Relaxed structures from a DFT study of CH3CHO adsorbed on Rh(111)

They can include metastable forms and reference structures, such as a clean host or a free molecule. Learned potentials proposed many of the starting structures, and made any amorphous part.

A slab (C2H4ORh64), relaxed in rev-vdW-DF2 with the first 32 atoms held:
71
Lattice="10.7803 0 0 -5.3901 9.336 0 0 0 25" pbc="T T F"
Rh 0 1.556 6
Rh 2.695 1.556 6
Rh 5.39 1.556 6
Rh 8.085 1.556 6
Rh -1.347 3.89 6
Rh 1.347 3.89 6
Rh 4.043 3.89 6
Rh 6.738 3.89 6
Rh -2.695 6.224 6
Rh 0 6.224 6
Rh 2.695 6.224 6
Rh 5.39 6.224 6
Rh -4.043 8.558 6
Rh -1.348 8.558 6
Rh 1.348 8.558 6
Rh 4.043 8.558 6
Rh 1.347 0.778 8.2
Rh 4.043 0.778 8.2
Rh 6.738 0.778 8.2
Rh 9.433 0.778 8.2
Rh 0 3.112 8.2
Rh 2.695 3.112 8.2
Rh 5.39 3.112 8.2
Rh 8.085 3.112 8.2
Rh -1.347 5.446 8.2
Rh 1.347 5.446 8.2
Rh 4.043 5.446 8.2
Rh 6.738 5.446 8.2
Rh -2.695 7.78 8.2
Rh 0 7.78 8.2
Rh 2.695 7.78 8.2
Rh 5.39 7.78 8.2
Rh -0.001 0.006 10.362
Rh 2.691 0.003 10.359
Rh 5.381 0.007 10.364
Rh 8.079 0.007 10.364
Rh -1.347 2.338 10.366
Rh 1.35 2.334 10.375
Rh 4.029 2.333 10.37
Rh 6.725 2.338 10.368
Rh 0.018 4.657 10.403
Rh 2.691 4.667 10.358
Rh 5.362 4.657 10.399
Rh 8.079 4.67 10.368
Rh -1.354 7.002 10.362
Rh 1.343 7.005 10.361
Rh 4.037 7.005 10.363
Rh 6.734 7.004 10.363
Rh -0.032 1.555 12.527
Rh 5.401 1.557 12.532
Rh 8.076 1.571 12.532
Rh -1.357 3.898 12.535
Rh 6.727 3.901 12.534
Rh -2.702 6.232 12.531
Rh 5.394 6.246 12.53
Rh -0.02 6.251 12.531
Rh 2.684 6.286 12.52
Rh -4.052 8.569 12.527
Rh -1.36 8.565 12.526
Rh 1.337 8.573 12.527
Rh 4.039 8.574 12.529
Rh 2.69 1.531 12.619
Rh 1.345 3.934 12.592
Rh 4.025 3.933 12.594
O 2.671 3.663 14.244
C 2.664 2.31 14.56
H 1.676 2.015 14.961
H 4.792 2.099 14.969
C 3.814 1.875 15.435
H 3.755 0.796 15.631
H 3.772 2.417 16.398

A slab (C2H4ORh64), relaxed in rev-vdW-DF2 with the first 32 atoms held:
71
Lattice="10.7803 0 0 -5.3901 9.336 0 0 0 25" pbc="T T F"
Rh 0 1.556 6
Rh 2.695 1.556 6
Rh 5.39 1.556 6
Rh 8.085 1.556 6
Rh -1.347 3.89 6
Rh 1.347 3.89 6
Rh 4.043 3.89 6
Rh 6.738 3.89 6
Rh -2.695 6.224 6
Rh 0 6.224 6
Rh 2.695 6.224 6
Rh 5.39 6.224 6
Rh -4.043 8.558 6
Rh -1.348 8.558 6
Rh 1.348 8.558 6
Rh 4.043 8.558 6
Rh 1.347 0.778 8.2
Rh 4.043 0.778 8.2
Rh 6.738 0.778 8.2
Rh 9.433 0.778 8.2
Rh 0 3.112 8.2
Rh 2.695 3.112 8.2
Rh 5.39 3.112 8.2
Rh 8.085 3.112 8.2
Rh -1.347 5.446 8.2
Rh 1.347 5.446 8.2
Rh 4.043 5.446 8.2
Rh 6.738 5.446 8.2
Rh -2.695 7.78 8.2
Rh 0 7.78 8.2
Rh 2.695 7.78 8.2
Rh 5.39 7.78 8.2
Rh 2.689 0 10.362
Rh 5.386 0.003 10.361
Rh 8.08 0.002 10.363
Rh 10.777 0.001 10.362
Rh -1.349 2.341 10.363
Rh 1.343 2.337 10.359
Rh 4.033 2.339 10.363
Rh 6.732 2.341 10.363
Rh -2.694 4.671 10.367
Rh 0.004 4.667 10.373
Rh 2.683 4.666 10.371
Rh 5.378 4.672 10.367
Rh -1.329 6.99 10.4
Rh 1.342 7 10.358
Rh 4.015 6.99 10.402
Rh 6.733 7.004 10.368
Rh -0.007 1.564 12.524
Rh 2.685 1.564 12.528
Rh 5.38 1.572 12.527
Rh 8.082 1.569 12.528
Rh -1.376 3.89 12.529
Rh 4.056 3.887 12.529
Rh 6.728 3.903 12.532
Rh -2.704 6.233 12.534
Rh 5.379 6.231 12.535
Rh -4.049 8.565 12.531
Rh -1.368 8.585 12.53
Rh 1.336 8.619 12.52
Rh 4.047 8.578 12.53
Rh 1.339 3.865 12.616
Rh -0.003 6.267 12.597
Rh 2.676 6.265 12.59
O 1.351 5.993 14.247
C 1.347 4.639 14.561
H 2.331 4.336 14.964
H -0.783 4.454 14.972
C 0.193 4.211 15.433
H 0.236 3.129 15.619
H 0.246 4.742 16.401

A slab (C2H4ORh64), relaxed in rev-vdW-DF2 with the first 32 atoms held:
71
Lattice="10.7803 0 0 -5.3901 9.336 0 0 0 25" pbc="T T F"
Rh 0 1.556 6
Rh 2.695 1.556 6
Rh 5.39 1.556 6
Rh 8.085 1.556 6
Rh -1.347 3.89 6
Rh 1.347 3.89 6
Rh 4.043 3.89 6
Rh 6.738 3.89 6
Rh -2.695 6.224 6
Rh 0 6.224 6
Rh 2.695 6.224 6
Rh 5.39 6.224 6
Rh -4.043 8.558 6
Rh -1.348 8.558 6
Rh 1.348 8.558 6
Rh 4.043 8.558 6
Rh 1.347 0.778 8.2
Rh 4.043 0.778 8.2
Rh 6.738 0.778 8.2
Rh 9.433 0.778 8.2
Rh 0 3.112 8.2
Rh 2.695 3.112 8.2
Rh 5.39 3.112 8.2
Rh 8.085 3.112 8.2
Rh -1.347 5.446 8.2
Rh 1.347 5.446 8.2
Rh 4.043 5.446 8.2
Rh 6.738 5.446 8.2
Rh -2.695 7.78 8.2
Rh 0 7.78 8.2
Rh 2.695 7.78 8.2
Rh 5.39 7.78 8.2
Rh 2.688 0.006 10.365
Rh 5.384 0.004 10.366
Rh 8.079 0.004 10.366
Rh 10.776 0.005 10.362
Rh 1.342 2.346 10.384
Rh 4.034 2.339 10.365
Rh 6.731 2.337 10.365
Rh 9.429 2.338 10.363
Rh 0.002 4.666 10.384
Rh 2.681 4.666 10.386
Rh 5.382 4.672 10.365
Rh 8.081 4.672 10.361
Rh -1.352 7.003 10.362
Rh 1.342 7.003 10.363
Rh 4.036 7.003 10.364
Rh 6.732 7.006 10.364
Rh -0.017 1.549 12.522
Rh 2.696 1.547 12.528
Rh 5.384 1.56 12.533
Rh 8.075 1.559 12.533
Rh -1.376 3.892 12.524
Rh 4.051 3.894 12.527
Rh 6.73 3.896 12.531
Rh -2.705 6.23 12.532
Rh 2.692 6.242 12.525
Rh 5.383 6.23 12.532
Rh -0.016 6.25 12.524
Rh -4.051 8.562 12.532
Rh -1.357 8.563 12.531
Rh 1.34 8.566 12.532
Rh 4.035 8.563 12.532
Rh 1.339 3.897 12.628
O 1.342 3.878 14.763
H -0.601 4.395 15.041
C 0.377 4.115 15.495
C 0.471 4.034 16.973
H -0.264 3.296 17.337
H 1.481 3.759 17.297
H 0.175 5.003 17.407

A slab (C2H4ORh64), relaxed in rev-vdW-DF2 with the first 32 atoms held:
71
Lattice="10.7803 0 0 -5.3901 9.336 0 0 0 25" pbc="T T F"
Rh 0 1.556 6
Rh 2.695 1.556 6
Rh 5.39 1.556 6
Rh 8.085 1.556 6
Rh -1.347 3.89 6
Rh 1.347 3.89 6
Rh 4.043 3.89 6
Rh 6.738 3.89 6
Rh -2.695 6.224 6
Rh 0 6.224 6
Rh 2.695 6.224 6
Rh 5.39 6.224 6
Rh -4.043 8.558 6
Rh -1.348 8.558 6
Rh 1.348 8.558 6
Rh 4.043 8.558 6
Rh 1.347 0.778 8.2
Rh 4.043 0.778 8.2
Rh 6.738 0.778 8.2
Rh 9.433 0.778 8.2
Rh 0 3.112 8.2
Rh 2.695 3.112 8.2
Rh 5.39 3.112 8.2
Rh 8.085 3.112 8.2
Rh -1.347 5.446 8.2
Rh 1.347 5.446 8.2
Rh 4.043 5.446 8.2
Rh 6.738 5.446 8.2
Rh -2.695 7.78 8.2
Rh 0 7.78 8.2
Rh 2.695 7.78 8.2
Rh 5.39 7.78 8.2
Rh 2.686 0.001 10.362
Rh 8.087 0.001 10.369
Rh -1.337 2.321 10.387
Rh 1.33 2.324 10.386
Rh 4.031 2.33 10.361
Rh 6.743 2.329 10.36
Rh -0.005 4.669 10.363
Rh 2.689 4.672 10.363
Rh 5.384 4.673 10.361
Rh 8.081 4.668 10.363
Rh -1.353 7.004 10.362
Rh 1.348 7.006 10.371
Rh 4.042 7.008 10.369
Rh 6.729 7.01 10.363
Rh -0.001 9.333 10.368
Rh 5.383 9.325 10.371
Rh 2.71 1.566 12.525
Rh 5.382 1.558 12.526
Rh 8.053 1.585 12.529
Rh -1.366 3.918 12.527
Rh 1.348 3.91 12.526
Rh 4.037 3.887 12.525
Rh 6.726 3.888 12.524
Rh -2.701 6.226 12.531
Rh -0.02 6.226 12.531
Rh 5.397 6.184 12.52
Rh -1.367 8.555 12.529
Rh -0.007 1.603 12.589
Rh 2.688 6.198 12.556
Rh -4.046 8.543 12.628
Rh 1.32 8.575 12.557
Rh 4.065 8.555 12.647
H 2.661 7.776 13.563
C 5.396 8.909 14.23
O 0.016 0.839 14.502
H 5.389 6.924 15.114
C 5.43 7.978 15.421
H -4.423 8.154 15.992
H 4.571 8.201 16.075

A slab (C2H4ORh64), relaxed in rev-vdW-DF2 with the first 32 atoms held:
71
Lattice="10.7803 0 0 -5.3901 9.336 0 0 0 25" pbc="T T F"
Rh 0 1.556 6
Rh 2.695 1.556 6
Rh 5.39 1.556 6
Rh 8.085 1.556 6
Rh -1.347 3.89 6
Rh 1.347 3.89 6
Rh 4.043 3.89 6
Rh 6.738 3.89 6
Rh -2.695 6.224 6
Rh 0 6.224 6
Rh 2.695 6.224 6
Rh 5.39 6.224 6
Rh -4.043 8.558 6
Rh -1.348 8.558 6
Rh 1.348 8.558 6
Rh 4.043 8.558 6
Rh 1.347 0.778 8.2
Rh 4.043 0.778 8.2
Rh 6.738 0.778 8.2
Rh 9.433 0.778 8.2
Rh 0 3.112 8.2
Rh 2.695 3.112 8.2
Rh 5.39 3.112 8.2
Rh 8.085 3.112 8.2
Rh -1.347 5.446 8.2
Rh 1.347 5.446 8.2
Rh 4.043 5.446 8.2
Rh 6.738 5.446 8.2
Rh -2.695 7.78 8.2
Rh 0 7.78 8.2
Rh 2.695 7.78 8.2
Rh 5.39 7.78 8.2
Rh 2.687 0.004 10.363
Rh 5.389 0.003 10.362
Rh 1.34 2.335 10.364
Rh 4.037 2.337 10.362
Rh 6.734 2.334 10.362
Rh 9.428 2.334 10.363
Rh -0.006 4.672 10.367
Rh 2.69 4.674 10.364
Rh 5.383 4.673 10.363
Rh 8.08 4.671 10.365
Rh -1.353 7.005 10.365
Rh 1.345 7.006 10.363
Rh 4.037 7.015 10.386
Rh 6.729 7.007 10.364
Rh 2.702 9.332 10.389
Rh 5.376 9.334 10.386
Rh 0 1.577 12.525
Rh 2.689 1.562 12.531
Rh 5.377 1.564 12.527
Rh 8.07 1.584 12.525
Rh -1.355 3.897 12.533
Rh 1.34 3.894 12.533
Rh 4.034 3.893 12.531
Rh 6.728 3.894 12.53
Rh -2.701 6.227 12.532
Rh -0.01 6.227 12.533
Rh 2.677 6.213 12.525
Rh 5.392 6.211 12.524
Rh -4.03 8.563 12.524
Rh -1.356 8.564 12.53
Rh 1.316 8.557 12.525
Rh 4.029 8.566 12.644
O 4.272 8.429 14.742
H 7.83 1.104 15.109
H 1.595 8.894 15.093
C 7.712 0.159 15.68
C 3.616 8.786 15.73
H 7.312 0.368 16.679
H 4.058 8.543 16.717
